Relaxed surfaces of AsSn2Te (R3m)

Miller indices refer to the conventional cell with roughly a = 4.1 Å, c = 46.5 Å. A slab's termination, or an adsorbate's site, needn't be the most stable one. Unless it was free, the lattice is the bulk crystal's, which may come from another functional.

A (0001) slab (2 As, 4 Sn and 2 Te atoms), relaxed in RPBE with the first 4 atoms held:
8
Lattice="4.1248 0 0 -2.0624 3.5722 0 0 0 27.1967" pbc="T T F"
Sn 0 2.381 10.811
As 0 0 12.257
Sn 2.062 1.191 14.154
Te 0 2.381 15.998
As 0 0 6.962
Sn 2.062 1.191 8.247
Sn 0 0 21.721
Te 2.062 1.191 23.452

A (0001) slab with CO added as an adsorbate (6 As, 1 C, 1 O, 12 Sn and 6 Te atoms), relaxed in RPBE with the first 18 atoms held:
26
Lattice="0 7.1444 0 -6.1872 3.5722 0 0 0 27.1967" pbc="T T F"
Te -2.062 1.191 2.495
Te -4.125 4.763 2.495
Te 0 4.763 2.495
Sn 0 0 4.226
Sn -2.062 3.572 4.226
Sn -4.125 7.144 4.226
Te -4.125 2.381 9.949
Te 0 2.381 9.949
Te -2.062 5.954 9.949
Sn -2.062 1.191 11.793
Sn -4.125 4.763 11.793
Sn 0 4.763 11.793
As 0 0 13.69
As -2.062 3.572 13.69
As -4.125 7.144 13.69
Sn -4.125 2.381 15.136
Sn 0 2.381 15.136
Sn -2.062 5.954 15.136
Sn -2.409 1.391 17.667
Sn -3.776 4.962 17.668
Sn -6.185 7.933 17.668
As -6.185 3.571 18.523
As -2.061 3.571 19.223
As -4.123 7.143 19.223
C -6.179 3.568 20.376
O -6.174 3.565 21.537

A (0001) slab with CO2H added as an adsorbate (6 As, 1 C, 1 H, 2 O, 12 Sn and 6 Te atoms), relaxed in RPBE with the first 18 atoms held:
28
Lattice="0 7.1444 0 -6.1872 3.5722 0 0 0 27.1967" pbc="T T F"
Te -2.062 1.191 2.495
Te -4.125 4.763 2.495
Te 0 4.763 2.495
Sn 0 0 4.226
Sn -2.062 3.572 4.226
Sn -4.125 7.144 4.226
Te -4.125 2.381 9.949
Te 0 2.381 9.949
Te -2.062 5.954 9.949
Sn -2.062 1.191 11.793
Sn -4.125 4.763 11.793
Sn 0 4.763 11.793
As 0 0 13.69
As -2.062 3.572 13.69
As -4.125 7.144 13.69
Sn -4.125 2.381 15.136
Sn 0 2.381 15.136
Sn -2.062 5.954 15.136
Sn 0 4.481 17.714
Sn -3.921 4.831 17.68
Sn -2.267 8.403 17.68
As 0 7.089 18.626
As -2.074 3.518 19.142
As -4.113 7.09 19.142
C 0 6.965 20.673
O 0 1.061 21.23
O 0 5.924 21.29
H 0 0.938 22.205

A (0001) slab (6 As, 12 Sn and 6 Te atoms), relaxed in RPBE with the first 18 atoms held:
24
Lattice="0 7.1444 0 -6.1872 3.5722 0 0 0 27.1967" pbc="T T F"
Te -2.062 1.191 2.495
Te -4.125 4.763 2.495
Te 0 4.763 2.495
Sn 0 0 4.226
Sn -2.062 3.572 4.226
Sn -4.125 7.144 4.226
Te -4.125 2.381 9.949
Te 0 2.381 9.949
Te -2.062 5.954 9.949
Sn -2.062 1.191 11.793
Sn -4.125 4.763 11.793
Sn 0 4.763 11.793
As 0 0 13.69
As -2.062 3.572 13.69
As -4.125 7.144 13.69
Sn -4.125 2.381 15.136
Sn 0 2.381 15.136
Sn -2.062 5.954 15.136
Sn -2.062 1.199 17.722
Sn -4.125 4.772 17.722
Sn 0 4.774 17.72
As 0 0.01 18.998
As -2.061 3.582 18.996
As -4.126 7.154 18.996
